Relaxed surfaces of CdMg2Ag5 (P4/mmm)

Miller indices refer to the conventional cell with roughly a = 4.6 Å, c = 6.5 Å. A slab's termination, or an adsorbate's site, needn't be the most stable one. Unless it was free, the lattice is the bulk crystal's, which may come from another functional.

A (112) slab (25 Ag, 5 Cd and 10 Mg atoms), relaxed in r2SCAN+rVV10:
40
Lattice="6.5552 0 0 0 9.2749 0 0 0 23.7021" pbc="T T F"
Ag 1.543 2.315 7.039
Ag 5.012 2.315 7.039
Mg 3.278 0.02 7.059
Mg 3.278 4.614 7.106
Cd 0 4.72 7.064
Ag 0 9.213 7.274
Ag 1.722 6.951 7.481
Ag 4.833 6.951 7.481
Mg 0 2.197 9.338
Cd 3.278 2.276 9.294
Ag 1.609 4.573 9.507
Ag 4.946 4.573 9.507
Ag 1.707 9.175 9.513
Ag 4.849 9.175 9.513
Mg 0 6.899 9.727
Ag 3.278 6.838 9.835
Ag 1.619 2.332 11.615
Ag 4.937 2.332 11.615
Cd 0 0.009 11.851
Mg 3.278 0.009 11.851
Ag 0 4.646 11.851
Mg 3.278 4.646 11.851
Ag 1.619 6.961 12.087
Ag 4.937 6.961 12.087
Ag 3.278 2.455 13.867
Mg 0 2.393 13.975
Ag 1.707 0.117 14.189
Ag 4.849 0.117 14.189
Ag 1.609 4.72 14.196
Ag 4.946 4.72 14.196
Cd 3.278 7.017 14.408
Mg 0 7.096 14.364
Ag 1.722 2.341 16.221
Ag 4.833 2.341 16.221
Ag 0 0.079 16.428
Cd 0 4.573 16.639
Mg 3.278 4.678 16.596
Mg 3.278 9.273 16.643
Ag 1.543 6.977 16.664
Ag 5.012 6.977 16.664

A (100) slab (15 Ag, 3 Cd and 6 Mg atoms), relaxed in r2SCAN+rVV10 with the first 8 atoms held:
24
Lattice="4.6352 0 0 0 6.5615 0 0 0 25.9881" pbc="T T F"
Cd 0 0 11.835
Ag 2.318 1.66 11.835
Mg 0 3.281 11.835
Ag 2.318 4.902 11.835
Mg 2.318 0 14.153
Ag 0 1.66 14.153
Ag 2.318 3.281 14.153
Ag 0 4.902 14.153
Cd 0 0 7.073
Mg 0 3.281 7.124
Ag 2.318 1.641 7.296
Ag 2.318 4.921 7.296
Ag 0 1.655 9.483
Ag 0 4.907 9.483
Mg 2.318 0 9.565
Ag 2.318 3.281 9.559
Cd 0 0 16.456
Ag 2.318 1.636 16.464
Mg 0 3.281 16.461
Ag 2.318 4.925 16.464
Ag 0 1.662 18.744
Ag 2.318 3.281 18.738
Ag 0 4.899 18.744
Mg 2.318 0 18.882

A (212) slab (30 Ag, 6 Cd and 12 Mg atoms), relaxed in r2SCAN+rVV10 with the first 16 atoms held:
48
Lattice="8.0336 0 0 -2.6745 10.0137 0 0 0 24.0589" pbc="T T F"
Ag 6.701 0.717 10.715
Ag -0.008 3.216 10.705
Mg 1.347 5.724 10.715
Ag 2.703 8.231 10.725
Ag 4.04 1.079 11.602
Mg 5.364 3.578 11.591
Ag -1.345 6.078 11.581
Cd 0.01 8.585 11.591
Mg 1.347 1.433 12.468
Ag 2.703 3.94 12.478
Ag 4.027 6.44 12.468
Ag 5.351 8.939 12.457
Ag 6.688 1.786 13.334
Cd 0.01 4.294 13.344
Mg 2.69 9.301 13.344
Ag 1.366 6.802 13.354
Mg 4.027 4.287 7.377
Ag 2.538 1.86 7.458
Ag 5.29 6.855 7.506
Ag -1.449 9.351 7.49
Cd 2.527 7.074 7.938
Mg -0.197 2.098 8.021
Ag 1.23 4.565 8.101
Ag 3.861 9.559 8.153
Ag 5.204 2.149 8.809
Ag -0.147 7.156 8.795
Mg 1.154 9.718 8.831
Ag 6.543 4.681 8.857
Ag 1.351 0.537 9.937
Cd 2.745 2.996 9.936
Ag 4.071 5.519 9.906
Mg 5.419 8.015 9.931
Ag 3.928 2.012 14.118
Ag 5.297 4.484 14.131
Mg -1.414 7.029 14.082
Ag -0.06 9.532 14.177
Mg 2.794 5.284 15.204
Ag 4.156 7.753 15.186
Cd 0.102 0.256 15.264
Ag 1.481 2.808 15.289
Ag 5.44 0.464 15.922
Ag 0.108 5.479 15.928
Ag 1.49 7.965 15.927
Mg 6.858 2.922 16.081
Ag -1.227 8.104 16.537
Ag 4.124 3.165 16.572
Mg 2.772 0.681 16.68
Cd 5.435 5.659 16.743

A (214) slab (40 Ag, 8 Cd and 16 Mg atoms), relaxed in r2SCAN+rVV10 with the first 24 atoms held:
64
Lattice="10.3647 0 0 4.1459 10.5738 0 0 0 24.0777" pbc="T T F"
Ag 3.109 1.835 10.416
Mg 4.146 4.466 10.431
Ag 5.182 7.098 10.446
Cd 6.219 9.753 10.431
Ag 6.219 2.648 11.059
Ag 7.255 5.279 11.074
Ag 8.292 7.911 11.089
Mg 9.328 10.566 11.074
Cd 8.292 0.805 11.717
Ag 9.328 3.46 11.702
Mg 10.365 6.092 11.717
Ag 11.401 8.723 11.732
Ag 2.073 4.273 12.345
Mg 1.036 1.618 12.36
Ag 3.109 6.905 12.36
Ag 4.146 9.536 12.376
Cd 4.146 2.431 13.004
Ag 5.182 5.086 12.989
Mg 6.219 7.717 13.004
Ag 7.255 10.349 13.019
Mg 7.255 3.243 13.647
Ag 8.292 5.899 13.632
Ag 9.328 8.53 13.647
Ag 6.219 0.588 13.662
Mg 11.515 5.568 7.386
Ag 9.488 0.313 7.48
Ag 10.529 2.945 7.491
Ag 12.621 8.265 7.49
Cd 4.242 6.303 7.712
Mg 2.159 1.025 7.768
Ag 3.166 3.683 7.917
Ag 5.236 8.941 7.893
Mg 7.279 7.119 8.459
Ag 8.297 9.8 8.54
Ag 5.182 1.852 8.552
Ag 6.209 4.494 8.57
Mg 8.11 2.487 8.934
Cd 10.203 7.802 8.947
Ag 9.14 5.109 8.97
Ag 11.225 10.425 8.953
Ag 12.539 6.446 9.85
Ag 10.479 1.198 9.877
Ag 11.483 3.837 9.878
Mg 13.542 9.094 9.883
Cd 10.323 3.93 14.197
Ag 11.313 6.597 14.203
Mg 12.382 9.202 14.171
Ag 9.266 1.279 14.263
Mg 3.231 5.112 15.013
Ag 5.324 10.43 15.04
Ag 2.252 2.497 15.142
Ag 4.287 7.774 15.065
Ag 5.185 3.147 15.548
Ag 7.228 8.435 15.515
Mg 4.104 0.491 15.658
Cd 6.214 5.784 15.684
Ag 10.354 9.272 16.145
Ag 7.218 1.34 16.183
Ag 8.289 3.945 16.186
Mg 9.242 6.64 16.272
Ag 11.256 4.702 16.644
Ag 13.338 9.939 16.564
Mg 10.323 2 16.723
Cd 12.321 7.323 16.784

A (312) slab (40 Ag, 8 Cd and 16 Mg atoms), relaxed in r2SCAN+rVV10 with the first 32 atoms held:
64
Lattice="9.2749 0 0 0.0088 11.3576 0 0 0 23.7837" pbc="T T F"
Ag 9.259 0.933 9.892
Ag 4.649 0.955 9.877
Ag 4.637 3.783 9.884
Cd 9.275 3.783 9.884
Ag 0.016 6.634 9.877
Ag 4.626 6.612 9.892
Mg 4.642 9.462 9.884
Mg 9.279 9.462 9.884
Mg 2.317 1.89 11.223
Mg 6.954 1.89 11.223
Ag 2.332 4.74 11.215
Ag 6.943 4.718 11.231
Ag 2.321 7.569 11.223
Cd 6.958 7.569 11.223
Ag 2.31 10.397 11.231
Ag 6.974 10.419 11.215
Ag 4.649 2.847 12.553
Ag 9.259 2.825 12.569
Mg 4.637 5.675 12.561
Mg 9.275 5.675 12.561
Ag 0.016 8.526 12.553
Ag 4.626 8.503 12.569
Cd 4.642 11.354 12.561
Ag 9.279 11.354 12.561
Ag 2.301 0.931 13.907
Ag 6.965 0.953 13.891
Cd 2.317 3.782 13.899
Ag 6.954 3.782 13.899
Ag 2.332 6.632 13.891
Ag 6.943 6.61 13.907
Mg 2.321 9.46 13.899
Mg 6.958 9.46 13.899
Cd 4.64 7.614 7.219
Mg 4.718 1.941 7.297
Mg 9.185 1.898 7.274
Ag 0.007 4.727 7.316
Ag 9.278 7.581 7.339
Ag 4.64 4.779 7.364
Ag 4.689 10.421 7.381
Ag 9.24 10.393 7.379
Cd 2.316 0.234 8.333
Ag 2.331 3.093 8.33
Ag 6.957 0.308 8.423
Ag 6.947 3.162 8.378
Mg 2.299 5.908 8.406
Mg 6.987 5.96 8.37
Ag 2.325 8.752 8.448
Ag 6.958 8.831 8.368
Ag 9.275 10.17 15.335
Mg 4.604 1.605 15.413
Mg 0.017 1.657 15.378
Ag 4.645 4.403 15.406
Ag 4.634 7.257 15.361
Ag 4.642 10.092 15.415
Ag 9.261 4.472 15.454
Cd 9.276 7.332 15.451
Ag 6.952 2.786 16.42
Ag 2.361 8.53 16.404
Ag 6.911 8.501 16.402
Ag 2.322 11.341 16.445
Ag 2.31 2.838 16.468
Mg 6.873 5.624 16.486
Mg 2.406 5.668 16.51
Cd 6.961 11.308 16.565

A (213) slab (35 Ag, 7 Cd and 14 Mg atoms), relaxed in r2SCAN+rVV10 with the first 22 atoms held:
56
Lattice="9.2749 0 0 2.3165 10.1025 0 0 0 24.9054" pbc="T T F"
Cd 4.642 5.316 10.572
Ag 9.279 5.316 10.572
Ag 2.31 6.914 10.935
Ag 6.974 6.908 10.961
Mg 4.642 8.506 11.324
Mg 9.279 8.506 11.324
Ag 9.268 0.002 11.687
Ag 6.974 10.098 11.714
Cd 2.325 1.594 12.077
Ag 6.963 1.594 12.077
Ag 9.268 3.192 12.439
Ag 4.658 3.185 12.466
Mg 2.325 4.784 12.829
Mg 6.963 4.784 12.829
Ag 4.658 6.376 13.218
Ag 9.268 6.382 13.192
Cd 2.325 7.974 13.581
Ag 6.963 7.974 13.581
Ag 9.268 9.572 13.944
Ag 4.658 9.566 13.97
Mg 4.646 1.061 14.333
Mg 9.284 1.061 14.333
Ag 9.236 1.205 7.508
Cd 6.856 2.74 7.604
Ag 2.317 2.755 7.754
Ag 9.233 4.261 7.989
Ag 4.593 4.373 7.984
Mg 2.255 5.909 8.245
Mg 6.939 5.897 8.249
Ag 9.218 7.425 8.732
Ag 4.612 7.45 8.689
Ag 2.262 8.943 9.042
Cd 6.933 9.065 8.95
Ag 2.225 0.41 9.328
Ag 6.974 0.485 9.382
Mg 4.583 2.039 9.686
Mg 9.275 2.168 9.944
Ag 6.936 3.735 10.273
Ag 2.335 3.781 10.274
Ag 7.002 2.636 14.639
Ag 2.285 2.682 14.675
Ag 4.659 4.208 14.955
Cd 9.272 4.374 15.264
Ag 2.415 5.92 15.583
Ag 6.874 5.953 15.567
Mg 9.28 7.426 15.898
Mg 4.644 7.567 15.988
Ag 2.307 9.089 16.202
Ag 6.984 9.065 16.158
Ag 2.363 0.543 16.543
Cd 6.935 0.488 16.726
Ag 9.282 1.99 16.877
Ag 4.654 2.139 16.923
Mg 7.03 3.642 17.241
Mg 2.263 3.594 17.279
Ag 4.635 5.111 17.456

A (211) slab (60 Ag, 12 Cd and 24 Mg atoms), relaxed in r2SCAN+rVV10 with the first 36 atoms held:
96
Lattice="9.2749 0 0 -4.6242 15.3793 0 0 0 26.2599" pbc="T T F"
Ag 2.321 6.289 11.153
Cd 6.958 6.289 11.153
Cd 0.009 13.978 11.153
Ag 4.646 13.978 11.153
Ag 4.649 1.407 11.642
Ag -2.301 9.097 11.642
Ag -0.016 1.383 11.653
Ag 2.31 9.072 11.653
Mg 0 4.191 12.142
Mg 4.637 4.191 12.142
Mg -2.312 11.881 12.142
Mg 2.325 11.881 12.142
Ag 0.016 6.999 12.63
Ag 4.626 6.975 12.642
Ag -2.323 14.665 12.642
Ag 2.341 14.689 12.63
Cd 2.317 2.094 13.13
Ag 6.954 2.094 13.13
Ag 0.004 9.783 13.13
Cd 4.642 9.783 13.13
Ag 2.332 4.902 13.618
Ag 6.943 4.877 13.63
Ag -0.007 12.567 13.63
Ag 4.658 12.592 13.618
Mg 2.321 7.686 14.118
Mg 6.958 7.686 14.118
Mg 0.009 15.375 14.118
Mg 4.646 15.375 14.118
Ag -0.016 2.78 14.618
Ag 4.649 2.804 14.607
Ag -2.301 10.494 14.607
Ag 2.31 10.469 14.618
Cd 0 5.588 15.107
Ag 4.637 5.588 15.107
Ag -2.312 13.278 15.107
Cd 2.325 13.278 15.107
Cd 4.622 6.91 7.368
Ag 2.34 14.578 7.543
Ag 2.33 1.805 7.875
Ag 6.897 1.946 7.871
Ag -0.074 9.506 7.891
Ag 4.84 9.651 7.878
Mg 2.398 4.764 8.188
Mg 6.893 4.852 8.227
Mg -0.01 12.504 8.236
Mg 4.674 12.576 8.244
Ag 4.512 0.018 8.632
Ag 2.154 7.592 8.611
Ag 0.127 0.038 8.669
Ag -2.249 7.77 8.667
Cd 2.357 10.392 8.94
Cd -0.006 2.892 9
Ag 4.601 2.809 9.126
Ag -2.253 10.671 9.185
Ag 0.025 5.678 9.517
Ag -2.312 13.455 9.537
Ag 4.618 5.501 9.758
Ag 2.339 13.076 9.752
Mg 6.976 0.576 10.185
Mg 4.592 8.323 10.234
Mg 2.313 0.709 10.297
Mg 0.013 8.353 10.284
Ag 4.626 11.149 10.643
Ag 6.945 3.416 10.657
Ag 2.307 3.508 10.673
Ag 0.073 11.145 10.686
Ag 2.332 0.727 15.617
Ag 6.885 0.732 15.574
Ag 4.651 8.368 15.587
Ag 0.013 8.461 15.603
Mg 6.945 3.524 15.975
Mg 2.366 3.553 16.026
Mg 4.645 11.168 15.963
Mg -0.017 11.301 16.075
Ag 2.341 6.376 16.502
Ag -0.005 14.18 16.508
Ag 6.933 6.198 16.743
Ag 4.647 13.802 16.722
Ag -0.063 1.206 17.075
Ag 2.358 9.067 17.134
Cd 4.602 1.485 17.319
Cd -2.311 8.985 17.26
Ag -0.067 4.107 17.593
Ag 4.804 4.285 17.649
Ag -2.444 11.838 17.591
Ag 2.446 11.859 17.628
Mg 0.065 7.024 18.033
Mg -2.34 14.68 18.016
Mg 2.344 14.752 18.023
Mg 4.56 7.113 18.072
Ag 2.118 2.225 18.382
Ag 7.032 2.371 18.368
Ag 0.061 9.931 18.389
Ag 4.629 10.072 18.385
Ag -0.006 12.678 18.717
Cd 2.337 4.967 18.892

A (213) slab (35 Ag, 7 Cd and 14 Mg atoms), relaxed in r2SCAN+rVV10 with the first 21 atoms held:
56
Lattice="9.2749 0 0 2.3165 10.1025 0 0 0 24.5689" pbc="T T F"
Ag 6.974 10.098 10.236
Cd 2.325 1.594 10.598
Ag 6.963 1.594 10.598
Ag 4.658 3.185 10.988
Ag 9.268 3.192 10.961
Mg 2.325 4.784 11.351
Mg 6.963 4.784 11.351
Ag 4.658 6.376 11.74
Ag 9.268 6.382 11.714
Cd 2.325 7.974 12.103
Ag 6.963 7.974 12.103
Ag 4.658 9.566 12.492
Ag 9.268 9.572 12.466
Mg 4.646 1.061 12.855
Mg 9.284 1.061 12.855
Ag 2.341 2.653 13.245
Ag 6.951 2.66 13.218
Ag 4.646 4.251 13.608
Cd 9.284 4.251 13.608
Ag 2.341 5.843 13.997
Ag 6.951 5.85 13.97
Ag 9.267 7.547 7.495
Ag 4.576 7.645 7.479
Cd 6.946 9.139 7.513
Ag 2.26 9.176 7.723
Ag 2.3 0.53 8.004
Ag 6.911 0.573 8.027
Mg 9.253 2.142 8.254
Mg 4.606 2.16 8.279
Ag 2.281 3.712 8.723
Ag 6.951 3.675 8.747
Cd 4.636 5.248 8.965
Ag 9.243 5.244 9.091
Ag 2.299 6.8 9.265
Ag 6.949 6.862 9.333
Mg 9.285 8.517 9.94
Mg 4.627 8.501 9.969
Ag 9.269 0.06 10.292
Mg 4.656 7.424 14.29
Mg 9.281 7.426 14.292
Ag 6.968 9.018 14.643
Ag 2.339 9.048 14.675
Ag 2.348 0.593 15.246
Cd 6.973 0.626 15.274
Ag 4.649 2.226 15.496
Ag 9.32 2.204 15.525
Mg 6.977 3.723 15.946
Mg 2.358 3.7 15.976
Ag 4.66 5.338 16.182
Ag 9.32 5.326 16.204
Ag 2.34 6.896 16.568
Cd 7.007 6.819 16.745
Ag 4.683 8.346 16.854
Ag 9.304 8.405 16.861
Mg 6.886 10.046 17.145
Mg 2.455 10.003 17.183

A (111) slab (40 Ag, 8 Cd and 16 Mg atoms), relaxed in r2SCAN+rVV10 with the first 20 atoms held:
64
Lattice="6.5552 0 0 0 14.6691 0 0 0 26.1286" pbc="T T F"
Mg 0 4.405 11.598
Cd 3.278 4.405 11.598
Cd 0 11.74 11.598
Mg 3.278 11.74 11.598
Ag 1.639 2.188 12.323
Ag 4.916 2.188 12.323
Ag 1.639 9.523 12.323
Ag 4.916 9.523 12.323
Mg 0 0.006 13.064
Ag 3.278 0.006 13.064
Ag 0 7.34 13.064
Mg 3.278 7.34 13.064
Ag 1.639 5.158 13.806
Ag 4.916 5.158 13.806
Ag 1.639 12.492 13.806
Ag 4.916 12.492 13.806
Cd 0 2.941 14.53
Mg 3.278 2.941 14.53
Mg 0 10.275 14.53
Cd 3.278 10.275 14.53
Mg 0 2.84 7.387
Ag 3.278 2.766 7.499
Ag 1.563 0.614 8.042
Ag 4.992 0.614 8.042
Ag 1.569 8.275 8.079
Ag 4.986 8.275 8.079
Cd 0 5.959 8.339
Mg 3.278 5.979 8.505
Mg 0 13.029 8.592
Cd 3.278 13.104 8.569
Ag 1.677 10.908 9.334
Ag 4.879 10.908 9.334
Ag 1.597 3.861 9.391
Ag 4.958 3.861 9.391
Mg 3.278 1.538 10.117
Ag 0 1.574 10.169
Mg 0 8.823 10.239
Ag 3.278 8.764 10.203
Ag 1.605 6.577 10.839
Ag 4.95 6.577 10.839
Ag 1.622 13.981 10.841
Ag 4.933 13.981 10.841
Ag 1.672 0.768 15.289
Ag 4.883 0.768 15.289
Ag 1.656 8.034 15.287
Ag 4.9 8.034 15.287
Mg 3.278 13.192 15.89
Ag 0 13.251 15.926
Mg 0 5.808 16.011
Ag 3.278 5.771 15.96
Ag 1.681 3.485 16.737
Ag 4.874 3.485 16.737
Ag 1.601 11.107 16.794
Ag 4.954 11.107 16.794
Mg 3.278 8.986 17.537
Mg 0 1.367 17.624
Cd 0 8.911 17.56
Cd 3.278 1.387 17.79
Ag 1.708 13.74 18.049
Ag 4.847 13.74 18.049
Ag 1.714 6.732 18.087
Ag 4.841 6.732 18.087
Ag 0 4.579 18.63
Mg 3.278 4.505 18.741

A (223) slab (40 Ag, 8 Cd and 16 Mg atoms), relaxed in r2SCAN+rVV10 with the first 24 atoms held:
64
Lattice="6.5552 0 0 3.2776 16.398 0 0 0 24.5525" pbc="T T F"
Ag 4.916 10.156 10.456
Ag 8.194 10.156 10.456
Ag 3.278 7.876 10.795
Mg 6.555 7.876 10.795
Ag 1.639 5.596 11.134
Ag 4.916 5.596 11.134
Cd 3.278 3.286 11.451
Mg 6.555 3.286 11.451
Ag 1.639 0.975 11.767
Ag 4.916 0.975 11.767
Mg 3.278 15.093 12.107
Ag 6.555 15.093 12.107
Ag 4.916 12.813 12.446
Ag 8.194 12.813 12.446
Mg 3.278 10.502 12.762
Cd 6.555 10.502 12.762
Ag 1.639 8.191 13.079
Ag 4.916 8.191 13.079
Mg 3.278 5.911 13.418
Ag 6.555 5.911 13.418
Ag 1.639 3.631 13.757
Ag 4.916 3.631 13.757
Mg 3.278 1.32 14.074
Cd 6.555 1.32 14.074
Ag 1.724 0.445 7.396
Ag 4.831 0.448 7.395
Cd 6.556 14.468 7.373
Mg 3.277 14.497 7.503
Ag 4.96 12.171 7.873
Ag 8.149 12.171 7.876
Mg 3.277 9.846 8.108
Ag 6.555 9.857 8.203
Ag 1.627 7.562 8.557
Ag 4.928 7.564 8.556
Cd 6.551 5.236 8.71
Mg 3.28 5.254 8.767
Ag 1.632 2.934 9.045
Ag 4.923 2.933 9.043
Ag 6.554 0.684 9.534
Mg 3.279 0.697 9.603
Ag 4.926 14.774 9.835
Ag 8.184 14.772 9.834
Cd 3.278 12.468 10.137
Mg 6.555 12.472 10.165
Ag 4.906 15.392 14.41
Ag 8.205 15.392 14.411
Ag 3.279 13.082 14.668
Mg 6.554 13.105 14.722
Ag 4.884 10.736 15.014
Ag 8.227 10.739 15.018
Cd 3.279 8.485 15.572
Mg 6.555 8.543 15.551
Ag 1.609 6.249 15.656
Ag 4.948 6.248 15.658
Ag 3.278 4.037 15.998
Mg 6.556 4.009 16.115
Ag 1.686 1.769 16.326
Ag 4.87 1.768 16.328
Cd 6.554 15.898 16.818
Mg 3.279 15.974 16.797
Ag 4.847 13.663 16.936
Ag 8.263 13.659 16.934
Ag 6.551 11.442 17.095
Mg 3.285 11.357 17.162

A (113) slab (60 Ag, 12 Cd and 24 Mg atoms), relaxed in r2SCAN+rVV10 with the first 36 atoms held:
96
Lattice="6.5552 0 0 0 23.6421 0 0 0 25.3157" pbc="T T F"
Mg 0 6.368 10.839
Cd 3.278 6.368 10.839
Cd 0 18.189 10.839
Mg 3.278 18.189 10.839
Ag 1.639 8.653 11.309
Ag 4.916 8.653 11.309
Ag 1.639 20.474 11.309
Ag 4.916 20.474 11.309
Mg 0 10.916 11.748
Ag 3.278 10.916 11.748
Ag 0 22.737 11.748
Mg 3.278 22.737 11.748
Ag 1.639 1.358 12.187
Ag 4.916 1.358 12.187
Ag 1.639 13.179 12.187
Ag 4.916 13.179 12.187
Cd 0 3.642 12.658
Mg 3.278 3.642 12.658
Mg 0 15.463 12.658
Cd 3.278 15.463 12.658
Ag 1.639 5.926 13.129
Ag 4.916 5.926 13.129
Ag 1.639 17.747 13.129
Ag 4.916 17.747 13.129
Ag 0 8.189 13.568
Mg 3.278 8.189 13.568
Mg 0 20.01 13.568
Ag 3.278 20.01 13.568
Ag 1.639 10.452 14.006
Ag 4.916 10.452 14.006
Ag 1.639 22.273 14.006
Ag 4.916 22.273 14.006
Mg 0 0.916 14.477
Cd 3.278 0.916 14.477
Cd 0 12.737 14.477
Mg 3.278 12.737 14.477
Cd 0 0.152 7.301
Mg 3.278 0.09 7.395
Ag 1.683 2.387 7.776
Ag 4.873 2.387 7.776
Ag 1.68 13.796 7.805
Ag 4.876 13.796 7.805
Mg 3.278 4.696 8.026
Mg 0 16.114 8.056
Ag 3.278 16.099 8.125
Ag 0 4.599 8.205
Ag 1.598 6.872 8.599
Ag 4.957 6.872 8.599
Ag 1.68 18.399 8.556
Ag 4.875 18.399 8.556
Mg 0 20.717 8.846
Cd 3.278 20.743 8.813
Cd 0 9.161 8.903
Mg 3.278 9.125 8.957
Ag 1.663 11.373 9.428
Ag 4.892 11.373 9.428
Ag 1.611 22.959 9.469
Ag 4.944 22.959 9.469
Ag 3.278 1.629 9.965
Mg 0 1.732 9.969
Ag 0 13.586 9.982
Mg 3.278 13.602 10.006
Ag 1.706 4.008 10.36
Ag 4.849 4.008 10.36
Ag 1.617 15.9 10.395
Ag 4.938 15.9 10.395
Ag 1.661 3.205 14.92
Ag 4.894 3.205 14.92
Ag 1.571 15.097 14.955
Ag 4.984 15.097 14.955
Mg 0 5.503 15.309
Ag 3.278 5.52 15.334
Mg 3.278 17.373 15.347
Ag 0 17.476 15.351
Ag 1.667 19.788 15.847
Ag 4.888 19.788 15.847
Ag 1.614 7.732 15.888
Ag 4.941 7.732 15.888
Cd 3.278 9.944 16.413
Mg 0 9.98 16.359
Cd 0 22.005 16.503
Mg 3.278 22.03 16.47
Ag 1.68 12.233 16.717
Ag 4.875 12.233 16.717
Ag 1.598 0.707 16.76
Ag 4.957 0.707 16.76
Ag 3.278 14.506 17.11
Ag 0 3.006 17.191
Mg 3.278 2.991 17.26
Mg 0 14.409 17.29
Ag 1.598 5.309 17.511
Ag 4.957 5.309 17.511
Ag 1.595 16.719 17.54
Ag 4.96 16.719 17.54
Mg 0 19.016 17.921
Cd 3.278 18.954 18.014

A (311) slab (40 Ag, 8 Cd and 16 Mg atoms), relaxed in r2SCAN+rVV10 with the first 22 atoms held:
64
Lattice="8.0336 0 0 -0.0102 12.267 0 0 0 25.8442" pbc="T T F"
Ag 4.017 2.627 11.13
Mg -0.005 8.761 11.13
Ag 1.355 1.741 11.492
Ag 5.367 7.874 11.492
Mg 6.696 0.875 11.845
Cd 2.674 7.008 11.845
Ag 4.004 0.009 12.198
Ag 8.015 6.142 12.198
Mg 5.354 5.256 12.56
Ag 1.332 11.389 12.56
Ag 2.693 4.369 12.922
Ag 6.704 10.502 12.922
Cd 0 3.503 13.276
Mg 4.012 9.636 13.276
Ag 5.341 2.637 13.629
Ag 1.319 8.77 13.629
Mg 2.68 1.75 13.991
Ag 6.691 7.884 13.991
Ag 0.018 0.864 14.353
Ag 4.03 6.997 14.353
Mg 1.337 6.131 14.706
Cd 5.349 12.265 14.706
Ag 1.633 0.007 7.447
Cd 2.787 5.204 7.712
Mg 6.86 11.358 7.658
Ag 4.049 10.667 7.99
Ag 0.126 4.464 8.113
Mg 5.381 3.587 8.324
Ag 1.387 9.653 8.337
Ag 2.709 2.507 8.584
Ag 6.746 8.753 8.636
Cd 7.955 1.784 8.826
Mg 4.006 7.892 8.867
Ag 5.27 0.908 9.189
Ag 1.246 7.023 9.235
Ag 6.642 6.173 9.655
Mg 2.721 0 9.852
Ag 4.089 5.29 10.145
Ag 0.043 11.439 10.125
Cd 5.391 10.528 10.43
Mg 1.398 4.37 10.495
Ag 6.711 3.531 10.774
Ag 2.699 9.614 10.812
Ag 6.66 5.333 15.085
Ag 2.621 11.326 15.068
Ag 3.999 4.331 15.376
Mg 7.932 10.478 15.364
Ag 1.306 3.539 15.74
Ag 5.227 9.558 15.682
Mg 6.685 2.669 15.963
Cd 2.681 8.664 16.339
Ag 0.016 7.861 16.533
Ag 4.2 1.74 16.633
Ag 1.514 0.951 16.869
Mg 5.349 7.052 17.017
Ag 6.791 0.172 17.231
Ag 2.679 5.994 17.189
Mg 4.036 11.377 17.52
Cd 7.978 5.337 17.712
Ag 1.196 10.612 17.712
Ag 5.317 4.275 17.807
Ag 6.59 9.764 17.985
Mg 2.584 3.369 18.158
Ag 7.809 2.622 18.355
